Relaxed structures from a DFT study of interstitial N at the 1/2⟨110⟩ edge dislocation in Ir (Fm-3m)

They can include metastable forms and reference structures, such as a clean host or a free molecule. Learned potentials proposed many of the starting structures, and made any amorphous part.

The defect in the perfect supercell (Ir288N), relaxed in PBEsol with the first 48 atoms held:
289
Lattice="21.6691 0 0 10.8345 19.9043 0 0 0 9.383" pbc="T T T"
Ir 10.835 6.635 0
Ir 13.543 6.635 0
Ir 21.669 13.27 0
Ir 24.378 13.27 0
Ir 12.189 2.212 0.782
Ir 9.48 8.846 0.782
Ir 12.189 8.846 0.782
Ir 14.898 8.846 0.782
Ir 23.023 15.481 0.782
Ir 18.96 11.058 1.564
Ir 27.086 11.058 1.564
Ir 12.189 0 2.346
Ir 12.189 6.635 2.346
Ir 20.315 13.27 2.346
Ir 23.023 13.27 2.346
Ir 25.732 13.27 2.346
Ir 10.835 8.846 3.128
Ir 13.543 8.846 3.128
Ir 12.189 4.423 3.91
Ir 6.772 11.058 3.91
Ir 17.606 11.058 3.91
Ir 20.315 11.058 3.91
Ir 25.732 11.058 3.91
Ir 23.023 17.693 3.91
Ir 10.835 6.635 4.692
Ir 13.543 6.635 4.692
Ir 21.669 13.27 4.692
Ir 24.378 13.27 4.692
Ir 12.189 2.212 5.473
Ir 9.48 8.846 5.473
Ir 12.189 8.846 5.473
Ir 14.898 8.846 5.473
Ir 23.023 15.481 5.473
Ir 18.96 11.058 6.255
Ir 27.086 11.058 6.255
Ir 12.189 0 7.037
Ir 12.189 6.635 7.037
Ir 20.315 13.27 7.037
Ir 23.023 13.27 7.037
Ir 25.732 13.27 7.037
Ir 10.835 8.846 7.819
Ir 13.543 8.846 7.819
Ir 12.189 4.423 8.601
Ir 6.772 11.058 8.601
Ir 17.606 11.058 8.601
Ir 20.315 11.058 8.601
Ir 25.732 11.058 8.601
Ir 23.023 17.693 8.601
Ir 10.844 0 0
Ir 13.535 0 -0.001
Ir 18.901 0 0.009
Ir 8.128 6.636 0.001
Ir 16.25 6.636 0.001
Ir 8.124 13.266 0.002
Ir 10.834 13.264 0.004
Ir 13.543 13.264 0.005
Ir 16.253 13.265 0.002
Ir 18.962 13.268 0
Ir 27.085 13.268 0
Ir 16.312 19.902 0.007
N 1.356 0.557 0.784
Ir 4.075 2.22 0.783
Ir 6.783 2.213 0.782
Ir 9.483 2.213 0.781
Ir 14.894 2.213 0.782
Ir 17.594 2.214 0.783
Ir 20.3 2.22 0.784
Ir 1.354 2.452 0.784
Ir 6.773 8.848 0.782
Ir 17.605 8.848 0.782
Ir 20.313 8.851 0.782
Ir 23.023 8.853 0.781
Ir 25.734 8.852 0.782
Ir 9.473 15.471 0.783
Ir 12.188 15.478 0.786
Ir 14.905 15.471 0.784
Ir 17.611 15.477 0.783
Ir 20.318 15.479 0.781
Ir 25.729 15.479 0.781
Ir 28.435 15.477 0.784
Ir 5.423 4.433 1.565
Ir 8.128 4.425 1.565
Ir 10.836 4.425 1.564
Ir 13.541 4.424 1.564
Ir 16.249 4.425 1.565
Ir 18.953 4.433 1.565
Ir 2.736 4.471 1.58
Ir 21.641 4.47 1.58
Ir 8.125 11.056 1.565
Ir 10.834 11.056 1.567
Ir 13.544 11.056 1.567
Ir 16.252 11.056 1.565
Ir 21.669 11.061 1.563
Ir 24.378 11.061 1.563
Ir 10.827 17.678 1.57
Ir 13.549 17.678 1.571
Ir 16.26 17.686 1.568
Ir 18.967 17.689 1.564
Ir 21.671 17.692 1.563
Ir 24.376 17.692 1.564
Ir 27.08 17.689 1.563
Ir 29.787 17.687 1.568
Ir 6.79 -0.001 2.34
Ir 9.485 0 2.346
Ir 14.892 -0.001 2.345
Ir 17.587 -0.002 2.341
Ir 6.774 6.637 2.346
Ir 9.482 6.636 2.347
Ir 14.896 6.636 2.347
Ir 17.603 6.637 2.346
Ir 4.073 6.655 2.35
Ir 23.024 6.65 2.349
Ir 9.48 13.267 2.348
Ir 12.189 13.265 2.348
Ir 14.899 13.267 2.349
Ir 17.607 13.267 2.346
Ir 28.439 13.267 2.347
Ir 20.304 6.655 2.35
Ir 14.913 19.9 2.353
Ir 31.133 19.901 2.355
Ir 12.187 19.822 2.569
Ir 2.714 2.219 3.136
Ir 5.421 2.212 3.127
Ir 8.13 2.214 3.128
Ir 10.836 2.212 3.127
Ir 13.542 2.212 3.128
Ir 16.247 2.214 3.13
Ir 18.956 2.213 3.128
Ir 21.662 2.22 3.138
Ir 8.127 8.846 3.128
Ir 16.25 8.847 3.128
Ir 5.423 8.856 3.13
Ir 18.955 8.856 3.13
Ir 21.667 8.853 3.127
Ir 24.38 8.852 3.127
Ir 10.834 15.471 3.137
Ir 13.544 15.471 3.135
Ir 16.256 15.475 3.13
Ir 18.963 15.479 3.127
Ir 21.67 15.481 3.127
Ir 24.377 15.481 3.128
Ir 27.085 15.479 3.128
Ir 29.792 15.475 3.13
Ir 4.068 4.432 3.912
Ir 6.775 4.425 3.911
Ir 9.481 4.424 3.909
Ir 14.895 4.424 3.909
Ir 17.602 4.425 3.91
Ir 20.31 4.433 3.913
Ir 23.023 4.429 3.913
Ir 9.481 11.056 3.912
Ir 12.189 11.055 3.911
Ir 14.897 11.056 3.912
Ir 23.024 11.063 3.908
Ir 12.19 17.645 3.941
Ir 14.905 17.685 3.912
Ir 17.614 17.691 3.909
Ir 20.318 17.692 3.909
Ir 25.729 17.692 3.91
Ir 28.433 17.691 3.909
Ir 31.143 17.685 3.913
Ir 2.741 -0.001 4.732
Ir 8.132 0 4.689
Ir 10.837 0.001 4.691
Ir 13.54 0.001 4.691
Ir 16.245 0 4.69
Ir 21.636 -0.001 4.733
Ir 5.42 6.638 4.692
Ir 8.127 6.636 4.692
Ir 16.25 6.636 4.693
Ir 18.957 6.639 4.693
Ir 21.669 6.642 4.691
Ir 24.378 6.642 4.693
Ir 8.124 13.265 4.693
Ir 10.834 13.264 4.695
Ir 13.543 13.264 4.695
Ir 16.254 13.266 4.694
Ir 18.963 13.268 4.691
Ir 27.084 13.268 4.691
Ir 16.27 19.901 4.684
Ir 29.777 19.902 4.686
Ir 1.354 2.214 5.48
Ir 4.074 2.212 5.476
Ir 6.779 2.215 5.471
Ir 9.484 2.213 5.473
Ir 14.894 2.212 5.473
Ir 17.599 2.215 5.473
Ir 20.303 2.212 5.477
Ir 6.773 8.847 5.474
Ir 17.605 8.847 5.474
Ir 20.314 8.85 5.473
Ir 23.024 8.859 5.467
Ir 25.733 8.85 5.473
Ir 9.475 15.474 5.476
Ir 12.188 15.46 5.491
Ir 14.902 15.474 5.476
Ir 17.611 15.476 5.472
Ir 20.317 15.48 5.473
Ir 25.73 15.48 5.473
Ir 28.436 15.476 5.473
Ir 2.712 4.434 6.253
Ir 5.42 4.426 6.253
Ir 8.127 4.425 6.256
Ir 10.835 4.424 6.255
Ir 13.542 4.424 6.255
Ir 16.25 4.425 6.257
Ir 18.957 4.426 6.255
Ir 21.666 4.434 6.253
Ir 8.126 11.056 6.256
Ir 10.834 11.054 6.257
Ir 13.544 11.054 6.258
Ir 16.251 11.056 6.256
Ir 21.669 11.062 6.254
Ir 24.378 11.061 6.255
Ir 10.83 17.682 6.264
Ir 13.547 17.681 6.265
Ir 16.265 17.682 6.251
Ir 18.967 17.69 6.254
Ir 21.671 17.692 6.255
Ir 24.376 17.692 6.255
Ir 27.079 17.69 6.254
Ir 29.782 17.683 6.252
Ir 6.787 -0.001 7.033
Ir 9.487 0 7.037
Ir 14.89 0 7.039
Ir 17.589 -0.001 7.033
Ir 4.066 6.64 7.037
Ir 6.774 6.636 7.038
Ir 9.481 6.636 7.037
Ir 14.897 6.636 7.037
Ir 17.603 6.637 7.038
Ir 20.311 6.641 7.037
Ir 23.024 6.655 7.026
Ir 9.478 13.264 7.04
Ir 12.188 13.258 7.047
Ir 14.899 13.264 7.04
Ir 17.613 13.261 7.035
Ir 28.435 13.26 7.035
Ir 12.189 19.901 7.042
Ir 14.939 19.901 7.011
Ir 31.108 19.902 7.015
Ir 2.714 2.22 7.816
Ir 5.424 2.215 7.82
Ir 8.132 2.214 7.817
Ir 10.836 2.213 7.819
Ir 13.541 2.212 7.819
Ir 16.246 2.214 7.817
Ir 18.952 2.216 7.82
Ir 21.663 2.221 7.816
Ir 5.418 8.848 7.818
Ir 8.127 8.847 7.819
Ir 16.251 8.847 7.82
Ir 18.96 8.849 7.818
Ir 21.669 8.852 7.817
Ir 24.378 8.852 7.817
Ir 10.829 15.469 7.822
Ir 13.549 15.469 7.822
Ir 16.265 15.463 7.816
Ir 18.965 15.477 7.818
Ir 21.671 15.48 7.819
Ir 24.376 15.48 7.819
Ir 27.082 15.477 7.818
Ir 29.781 15.463 7.816
Ir 4.069 4.43 8.6
Ir 6.776 4.426 8.602
Ir 9.482 4.425 8.601
Ir 14.895 4.424 8.601
Ir 17.601 4.427 8.603
Ir 20.309 4.43 8.601
Ir 23.023 4.47 8.571
Ir 9.48 11.055 8.603
Ir 12.189 11.053 8.604
Ir 14.898 11.056 8.603
Ir 23.024 11.06 8.6
Ir 14.929 17.648 8.591
Ir 31.119 17.648 8.591
Ir 12.188 17.679 8.603
Ir 17.621 17.684 8.6
Ir 20.321 17.692 8.6
Ir 25.726 17.691 8.6
Ir 28.427 17.686 8.6
Ir 13.739 19.825 9.28
Ir 32.307 19.824 9.283
Ir 8.151 -0.001 9.379
Ir 16.227 -0.002 9.381
Ir 5.421 6.641 9.382
Ir 18.957 6.641 9.382
Ir 21.666 6.649 9.381
Ir 24.382 6.649 9.381
